Relaxed structures: Pm-3m TaIr3(100) on Cmcm Gd3NbO7(010)

4 cells of TaIr3(100) on 1 of Gd3NbO7(010), with [001] along [100]; the film is strained by −3.3% and −4.4% in the plane and +2.8% along its normal. The learned potential PET-MAD placed the film on the substrate, for up to three pairs of terminations. DFT then relaxed up to 6 Å on each side of the interface, with the rest of the substrate held and the rest of the film rigid, and the same atoms of each slab alone.

The interface (24 Gd, 36 Ir, 8 Nb, 56 O and 12 Ta atoms), relaxed in r2SCAN+rVV10:
136
Lattice="7.4295 0 0 0 7.5122 0 0 0 48" pbc="T T F"
O 7.335 5.635 6.808
Gd 1.547 5.61 8.068
Gd 5.756 5.65 8.136
O 3.644 5.625 8.837
O 1.539 0.115 9.067
O 1.534 3.604 9.086
O 5.805 3.636 9.123
O 5.791 0.143 9.166
O 7.403 5.635 9.715
Nb 7.361 0.064 10.262
Nb 7.415 3.691 10.25
Gd 3.456 7.41 10.34
Gd 3.731 3.886 10.384
O 7.427 1.883 11.026
O 3.72 1.876 11.435
O 1.549 7.329 11.625
O 1.428 4.003 11.656
O 5.974 3.968 11.678
O 3.734 5.658 11.693
O 6.204 7.237 11.772
Gd 1.722 1.889 12.73
Gd 5.713 1.872 12.729
Gd 5.481 5.612 13.113
Gd 1.943 5.657 13.085
O 0 1.878 14.105
O 2.255 0.239 14.233
O 5.174 0.239 14.233
O 2.255 3.517 14.233
O 5.174 3.517 14.233
O 0 5.634 14.172
O 3.715 5.634 14.84
Gd 0 0 15.538
Nb 3.715 0 15.538
Gd 0 3.756 15.538
Nb 3.715 3.756 15.538
O 3.715 1.878 16.235
O 2.255 3.995 16.842
O 5.174 3.995 16.842
O 2.255 7.274 16.842
O 5.174 7.274 16.842
O 0 1.878 16.904
O 0 5.634 16.971
Gd 1.99 1.878 17.982
Gd 5.439 1.878 17.982
Gd 1.725 5.634 18.365
Gd 5.705 5.634 18.365
O 3.715 1.878 19.376
O 3.715 5.634 19.443
O 1.46 0.239 19.505
O 5.97 0.239 19.505
O 1.46 3.517 19.505
O 5.97 3.517 19.505
O 0 5.634 20.111
Nb 0 0 20.809
Gd 3.715 0 20.809
Nb 0 3.756 20.809
Gd 3.715 3.756 20.809
O 0 1.878 21.507
O 1.46 3.995 22.114
O 5.97 3.995 22.114
O 1.46 7.274 22.114
O 5.97 7.274 22.114
O 3.715 1.878 22.175
O 3.715 5.634 22.242
Gd 1.758 1.856 23.229
Gd 5.663 1.907 23.255
Gd 2.002 5.617 23.656
Gd 5.42 5.653 23.664
O 2.524 3.479 24.58
O 0.015 1.912 24.674
O 5.206 3.569 24.724
O 2.194 0.212 24.77
O 5.073 0.283 24.774
O 7.426 5.657 24.891
O 3.696 5.653 25.445
Gd 0.184 0.131 25.98
Gd 7.222 3.683 26.021
Nb 3.661 3.781 26.127
Nb 3.733 7.472 26.199
O 3.687 1.895 26.794
O 1.99 3.884 27.112
O 5.317 3.884 27.241
O 5.172 7.367 27.432
O 2.094 7.452 27.351
O 7.36 1.889 27.504
Gd 1.924 1.944 28.373
Gd 5.385 1.899 28.408
O 3.643 3.187 29.261
Ta 3.631 3.301 31.07
Ta 3.626 7.084 31.405
Ta 7.343 7.111 31.423
Ir 1.783 1.445 31.474
Ir 5.473 1.442 31.481
Ta 7.342 3.275 31.454
Ir 1.763 5.181 31.485
Ir 5.491 5.184 31.487
Ir 3.626 1.433 33.449
Ir 7.342 1.432 33.435
Ir 3.627 5.197 33.436
Ir 7.342 5.195 33.413
Ir 1.767 7.064 33.405
Ir 5.487 7.063 33.409
Ir 1.773 3.318 33.45
Ir 5.481 3.319 33.45
Ta 3.626 3.313 35.431
Ta 7.341 3.316 35.409
Ta 3.626 7.069 35.408
Ta 7.341 7.066 35.434
Ir 1.767 1.433 35.455
Ir 5.485 1.433 35.455
Ir 1.768 5.194 35.454
Ir 5.484 5.194 35.455
Ir 3.626 1.435 37.443
Ir 7.341 1.435 37.443
Ir 1.769 3.314 37.439
Ir 5.484 3.314 37.439
Ir 3.626 5.191 37.443
Ir 7.341 5.191 37.443
Ir 1.769 7.07 37.439
Ir 5.484 7.07 37.439
Ir 1.768 1.436 39.446
Ir 5.483 1.436 39.446
Ir 1.768 5.192 39.446
Ir 5.483 5.192 39.446
Ta 3.626 3.313 39.477
Ta 7.34 3.313 39.477
Ta 3.626 7.069 39.477
Ta 7.34 7.069 39.477
Ir 3.628 1.436 41.364
Ir 7.343 1.436 41.364
Ir 1.77 3.313 41.361
Ir 5.485 3.313 41.361
Ir 3.628 5.192 41.364
Ir 7.343 5.192 41.364
Ir 1.77 7.069 41.361
Ir 5.485 7.069 41.361

The slab of Cmcm Gd3NbO7(010) alone (24 Gd, 8 Nb and 56 O atoms), relaxed in r2SCAN+rVV10:
88
Lattice="7.4295 0 0 0 7.5122 0 0 0 35.84" pbc="T T F"
O 7.335 5.635 6.554
Gd 1.547 5.61 7.814
Gd 5.756 5.65 7.882
O 3.644 5.625 8.582
O 1.539 0.115 8.813
O 1.534 3.604 8.832
O 5.791 0.143 8.912
O 5.805 3.636 8.869
O 7.403 5.635 9.461
Nb 7.361 0.064 10.008
Nb 7.415 3.691 9.996
Gd 3.731 3.886 10.13
Gd 3.456 7.41 10.086
O 7.427 1.883 10.771
O 3.72 1.876 11.181
O 1.428 4.003 11.402
O 5.974 3.968 11.424
O 3.734 5.658 11.439
O 1.549 7.329 11.371
O 6.204 7.237 11.518
Gd 1.722 1.889 12.476
Gd 5.713 1.872 12.475
Gd 1.943 5.657 12.83
Gd 5.481 5.612 12.858
O 0 1.878 13.85
O 0 5.634 13.918
O 2.255 0.239 13.979
O 5.174 0.239 13.979
O 2.255 3.517 13.979
O 5.174 3.517 13.979
O 3.715 5.634 14.586
Gd 0 0 15.284
Nb 3.715 0 15.284
Gd 0 3.756 15.284
Nb 3.715 3.756 15.284
O 3.715 1.878 15.981
O 0 1.878 16.649
O 2.255 3.995 16.588
O 5.174 3.995 16.588
O 2.255 7.274 16.588
O 5.174 7.274 16.588
O 0 5.634 16.717
Gd 1.99 1.878 17.728
Gd 5.439 1.878 17.728
Gd 1.725 5.634 18.11
Gd 5.705 5.634 18.11
O 3.715 1.878 19.122
O 3.715 5.634 19.189
O 1.46 0.239 19.25
O 5.97 0.239 19.25
O 1.46 3.517 19.25
O 5.97 3.517 19.25
O 0 5.634 19.857
Nb 0 0 20.555
Gd 3.715 0 20.555
Nb 0 3.756 20.555
Gd 3.715 3.756 20.555
O 0 1.878 21.253
O 3.715 1.878 21.921
O 1.46 3.995 21.859
O 5.97 3.995 21.859
O 1.46 7.274 21.859
O 5.97 7.274 21.859
O 3.715 5.634 21.988
Gd 1.752 1.878 22.973
Gd 5.667 1.878 23.013
Gd 1.998 5.634 23.404
Gd 5.441 5.634 23.395
O 2.456 0.262 24.378
O 2.456 3.495 24.378
O 5.235 0.217 24.517
O 0.031 1.878 24.46
O 5.236 3.539 24.517
O 0.01 5.634 24.684
O 3.724 5.635 25.144
Gd 7.214 0.115 25.805
Gd 7.214 3.641 25.805
Nb 3.658 3.807 25.878
Nb 3.658 7.463 25.879
O 3.689 1.879 26.47
O 2.082 3.898 26.976
O 2.082 7.37 26.977
O 5.237 3.885 27.081
O 5.237 7.384 27.081
O 7.324 1.878 27.316
Gd 2.011 1.878 28.035
Gd 5.238 1.878 28.169
O 3.563 1.88 29.431

The strained slab of Pm-3m TaIr3(100) alone (36 Ir and 12 Ta atoms), relaxed in r2SCAN+rVV10:
48
Lattice="7.4295 0 0 0 7.5122 0 0 0 23.04" pbc="T T F"
Ta 3.603 3.347 6.501
Ta 7.317 3.347 6.501
Ta 3.602 7.103 6.501
Ta 7.317 7.103 6.501
Ir 1.745 1.469 6.61
Ir 5.46 1.469 6.61
Ir 1.745 5.225 6.61
Ir 5.46 5.225 6.61
Ir 3.602 1.469 8.548
Ir 7.317 1.469 8.548
Ir 1.745 3.347 8.544
Ir 5.46 3.347 8.544
Ir 3.602 5.225 8.548
Ir 7.317 5.225 8.548
Ir 1.745 7.103 8.544
Ir 5.46 7.103 8.544
Ta 3.602 3.347 10.54
Ta 7.317 3.347 10.539
Ta 3.602 7.103 10.54
Ta 7.317 7.103 10.539
Ir 1.745 1.469 10.574
Ir 5.46 1.469 10.574
Ir 1.745 5.225 10.574
Ir 5.46 5.225 10.574
Ir 3.602 1.468 12.559
Ir 7.317 1.468 12.559
Ir 1.745 3.348 12.556
Ir 5.46 3.348 12.556
Ir 3.602 5.224 12.559
Ir 7.317 5.224 12.559
Ir 1.745 7.104 12.556
Ir 5.46 7.104 12.556
Ir 1.745 1.469 14.563
Ir 5.46 1.469 14.563
Ta 3.602 3.347 14.593
Ta 7.317 3.347 14.593
Ir 1.745 5.225 14.563
Ir 5.46 5.225 14.563
Ta 3.602 7.103 14.593
Ta 7.317 7.103 14.593
Ir 3.605 1.469 16.48
Ir 7.32 1.469 16.48
Ir 1.747 3.347 16.478
Ir 5.462 3.347 16.478
Ir 3.605 5.225 16.48
Ir 7.32 5.225 16.48
Ir 1.747 7.103 16.478
Ir 5.462 7.103 16.478

The interface (24 Gd, 36 Ir, 8 Nb, 56 O and 12 Ta atoms), relaxed in r2SCAN+rVV10:
136
Lattice="7.4295 0 0 0 7.5122 0 0 0 48" pbc="T T F"
O 7.335 5.635 6.873
Gd 1.547 5.61 8.133
Gd 5.756 5.65 8.201
O 3.644 5.625 8.902
O 1.539 0.115 9.132
O 5.791 0.143 9.231
O 1.534 3.604 9.151
O 5.805 3.636 9.188
O 7.403 5.635 9.78
Nb 7.361 0.064 10.327
Nb 7.415 3.691 10.315
Gd 3.731 3.886 10.449
Gd 3.456 7.41 10.405
O 7.427 1.883 11.09
O 3.72 1.876 11.5
O 1.428 4.003 11.721
O 5.974 3.968 11.743
O 1.549 7.329 11.69
O 3.734 5.658 11.758
O 6.204 7.237 11.837
Gd 1.722 1.889 12.795
Gd 5.713 1.872 12.794
Gd 1.943 5.657 13.149
Gd 5.481 5.612 13.178
O 0 1.878 14.169
O 0 5.634 14.237
O 2.255 0.239 14.298
O 5.174 0.239 14.298
O 2.255 3.517 14.298
O 5.174 3.517 14.298
O 3.715 5.634 14.905
Gd 0 0 15.603
Nb 3.715 0 15.603
Gd 0 3.756 15.603
Nb 3.715 3.756 15.603
O 3.715 1.878 16.3
O 2.255 3.995 16.907
O 5.174 3.995 16.907
O 2.255 7.274 16.907
O 5.174 7.274 16.907
O 0 1.878 16.968
O 0 5.634 17.036
Gd 1.99 1.878 18.047
Gd 5.439 1.878 18.047
Gd 1.725 5.634 18.43
Gd 5.705 5.634 18.43
O 3.715 1.878 19.441
O 3.715 5.634 19.508
O 1.46 0.239 19.57
O 5.97 0.239 19.57
O 1.46 3.517 19.57
O 5.97 3.517 19.57
O 0 5.634 20.176
Nb 0 0 20.874
Gd 3.715 0 20.874
Nb 0 3.756 20.874
Gd 3.715 3.756 20.874
O 0 1.878 21.572
O 3.715 1.878 22.24
O 1.46 3.995 22.178
O 5.97 3.995 22.178
O 1.46 7.274 22.178
O 5.97 7.274 22.178
O 3.715 5.634 22.307
Gd 1.767 1.905 23.307
Gd 5.669 1.858 23.308
Gd 5.429 5.624 23.726
Gd 2.014 5.657 23.727
O 2.449 0.286 24.738
O 0.008 1.884 24.729
O 5.221 0.211 24.815
O 5.03 3.488 24.766
O 2.231 3.557 24.826
O 0.008 5.636 24.951
O 3.728 5.643 25.522
Gd 7.261 0.106 26.067
Gd 0.192 3.659 26.062
Nb 3.77 3.805 26.243
Nb 3.692 7.494 26.237
O 3.737 1.893 26.9
O 2.112 7.393 27.32
O 2.14 3.874 27.391
O 5.317 3.91 27.372
O 5.334 7.414 27.365
O 0.008 1.881 27.505
Gd 1.974 1.88 28.451
Gd 5.484 1.903 28.46
O 3.72 1.006 29.733
Ir 2.357 0.474 31.214
Ir 6.147 0.475 31.231
Ir 0.511 2.382 31.189
Ir 4.248 2.401 31.191
Ir 2.351 4.212 31.222
Ir 6.126 4.213 31.22
Ir 4.26 6.059 31.233
Ir 0.521 6.089 31.251
Ta 2.377 2.354 33.115
Ta 6.093 2.353 33.106
Ta 2.391 6.107 33.101
Ta 6.1 6.098 33.121
Ir 0.549 0.474 33.193
Ir 4.257 0.464 33.2
Ir 0.533 4.231 33.225
Ir 4.242 4.218 33.19
Ir 2.388 0.476 35.18
Ir 6.099 0.479 35.191
Ir 0.532 2.347 35.183
Ir 4.246 2.355 35.176
Ir 2.393 4.233 35.188
Ir 6.095 4.233 35.187
Ir 0.531 6.118 35.19
Ir 4.242 6.112 35.195
Ir 0.528 0.477 37.192
Ir 4.243 0.477 37.192
Ta 2.385 2.355 37.164
Ta 6.1 2.355 37.164
Ir 0.528 4.234 37.192
Ir 4.243 4.234 37.192
Ta 2.385 6.111 37.164
Ta 6.1 6.111 37.164
Ir 2.388 0.475 39.185
Ir 6.103 0.475 39.185
Ir 0.531 2.356 39.184
Ir 4.246 2.356 39.184
Ir 2.388 4.232 39.185
Ir 6.103 4.232 39.185
Ir 0.531 6.112 39.184
Ir 4.246 6.112 39.184
Ir 0.531 0.474 41.136
Ir 4.246 0.474 41.136
Ir 0.531 4.23 41.136
Ir 4.246 4.23 41.136
Ta 2.389 2.354 41.202
Ta 6.104 2.354 41.202
Ta 2.389 6.11 41.202
Ta 6.104 6.11 41.202

The strained slab of Pm-3m TaIr3(100) alone (36 Ir and 12 Ta atoms), relaxed in r2SCAN+rVV10:
48
Lattice="7.4295 0 0 0 7.5122 0 0 0 23.04" pbc="T T F"
Ir 2.562 0.62 6.502
Ir 6.277 0.62 6.502
Ir 0.704 2.498 6.503
Ir 4.419 2.498 6.503
Ir 2.562 4.376 6.502
Ir 6.277 4.376 6.502
Ir 0.704 6.254 6.503
Ir 4.419 6.255 6.503
Ta 2.562 2.498 8.385
Ta 6.276 2.498 8.385
Ta 2.562 6.254 8.385
Ta 6.276 6.254 8.385
Ir 0.704 0.62 8.487
Ir 4.419 0.62 8.487
Ir 0.704 4.376 8.487
Ir 4.419 4.376 8.487
Ir 2.562 0.62 10.461
Ir 6.276 0.62 10.461
Ir 0.704 2.498 10.462
Ir 4.419 2.498 10.462
Ir 2.562 4.376 10.461
Ir 6.276 4.376 10.461
Ir 0.704 6.254 10.462
Ir 4.419 6.254 10.462
Ta 2.561 2.498 12.445
Ta 6.276 2.498 12.445
Ta 2.561 6.254 12.445
Ta 6.276 6.254 12.445
Ir 0.704 0.62 12.473
Ir 4.419 0.62 12.473
Ir 0.704 4.376 12.473
Ir 4.419 4.376 12.473
Ir 2.564 0.618 14.465
Ir 6.279 0.618 14.465
Ir 0.707 2.499 14.465
Ir 4.421 2.499 14.465
Ir 2.564 4.374 14.465
Ir 6.279 4.374 14.465
Ir 0.707 6.255 14.465
Ir 4.421 6.255 14.465
Ir 0.707 0.616 16.417
Ir 4.422 0.616 16.417
Ir 0.707 4.372 16.417
Ir 4.422 4.372 16.417
Ta 2.565 2.497 16.483
Ta 6.28 2.497 16.483
Ta 2.565 6.253 16.483
Ta 6.28 6.253 16.483
